Relaxed structures: Hf2Zr2C3O

Hydrostatic pressure was applied to Hf2Zr2C3O. The atoms and the lattice relaxed at each pressure.

Hf2Zr2C3O (R-3m), relaxed in PBEsol:
{"group": "R-3m", "cell": {"a": 3.272, "c": 31.86}, "sites": [["C", "3a", 0, 0, 0], ["C", "6c", 0, 0, 0.2491], ["Hf", "6c", 0, 0, 0.374], ["O", "3b", 0, 0, 0.5], ["Zr", "6c", 0, 0, 0.1221]]}

Hf2Zr2C3O (R-3m), relaxed in HSE06:
{"group": "R-3m", "cell": {"a": 3.289, "c": 32.032}, "sites": [["C", "3a", 0, 0, 0], ["C", "6c", 0, 0, 0.2486], ["Hf", "6c", 0, 0, 0.3739], ["O", "3b", 0, 0, 0.5], ["Zr", "6c", 0, 0, 0.1218]]}

Hf2Zr2C3O (R-3m), at 5 GPa, relaxed in r2SCAN:
{"group": "R-3m", "cell": {"a": 3.272, "c": 31.919}, "sites": [["C", "3a", 0, 0, 0], ["C", "6c", 0, 0, 0.249], ["Hf", "6c", 0, 0, 0.3739], ["O", "3b", 0, 0, 0.5], ["Zr", "6c", 0, 0, 0.1218]]}

Hf2Zr2C3O (R-3m), at 5 GPa, relaxed in PBEsol:
{"group": "R-3m", "cell": {"a": 3.25, "c": 31.624}, "sites": [["C", "3a", 0, 0, 0], ["C", "6c", 0, 0, 0.2491], ["Hf", "6c", 0, 0, 0.3741], ["O", "3b", 0, 0, 0.5], ["Zr", "6c", 0, 0, 0.1224]]}

Hf2Zr2C3O (R-3m), at 5 GPa, relaxed in HSE06:
{"group": "R-3m", "cell": {"a": 3.267, "c": 31.792}, "sites": [["C", "3a", 0, 0, 0], ["C", "6c", 0, 0, 0.2486], ["Hf", "6c", 0, 0, 0.374], ["O", "3b", 0, 0, 0.5], ["Zr", "6c", 0, 0, 0.1221]]}

Hf2Zr2C3O (R-3m), at 10 GPa, relaxed in r2SCAN:
{"group": "R-3m", "cell": {"a": 3.252, "c": 31.697}, "sites": [["C", "3a", 0, 0, 0], ["C", "6c", 0, 0, 0.249], ["Hf", "6c", 0, 0, 0.374], ["O", "3b", 0, 0, 0.5], ["Zr", "6c", 0, 0, 0.1221]]}

Hf2Zr2C3O (R-3m), at 10 GPa, relaxed in PBEsol:
{"group": "R-3m", "cell": {"a": 3.23, "c": 31.408}, "sites": [["C", "3a", 0, 0, 0], ["C", "6c", 0, 0, 0.2491], ["Hf", "6c", 0, 0, 0.3742], ["O", "3b", 0, 0, 0.5], ["Zr", "6c", 0, 0, 0.1226]]}

Hf2Zr2C3O (R-3m), at 10 GPa, relaxed in HSE06:
{"group": "R-3m", "cell": {"a": 3.247, "c": 31.574}, "sites": [["C", "3a", 0, 0, 0], ["C", "6c", 0, 0, 0.2486], ["Hf", "6c", 0, 0, 0.3741], ["O", "3b", 0, 0, 0.5], ["Zr", "6c", 0, 0, 0.1223]]}

Hf2Zr2C3O (R-3m), at 15 GPa, relaxed in r2SCAN:
{"group": "R-3m", "cell": {"a": 3.233, "c": 31.493}, "sites": [["C", "3a", 0, 0, 0], ["C", "6c", 0, 0, 0.249], ["Hf", "6c", 0, 0, 0.3741], ["O", "3b", 0, 0, 0.5], ["Zr", "6c", 0, 0, 0.1223]]}

Hf2Zr2C3O (R-3m), at 15 GPa, relaxed in PBEsol:
{"group": "R-3m", "cell": {"a": 3.212, "c": 31.209}, "sites": [["C", "3a", 0, 0, 0], ["C", "6c", 0, 0, 0.2491], ["Hf", "6c", 0, 0, 0.3743], ["O", "3b", 0, 0, 0.5], ["Zr", "6c", 0, 0, 0.1229]]}

Hf2Zr2C3O (R-3m), at 15 GPa, relaxed in HSE06:
{"group": "R-3m", "cell": {"a": 3.228, "c": 31.374}, "sites": [["C", "3a", 0, 0, 0], ["C", "6c", 0, 0, 0.2486], ["Hf", "6c", 0, 0, 0.3742], ["O", "3b", 0, 0, 0.5], ["Zr", "6c", 0, 0, 0.1226]]}
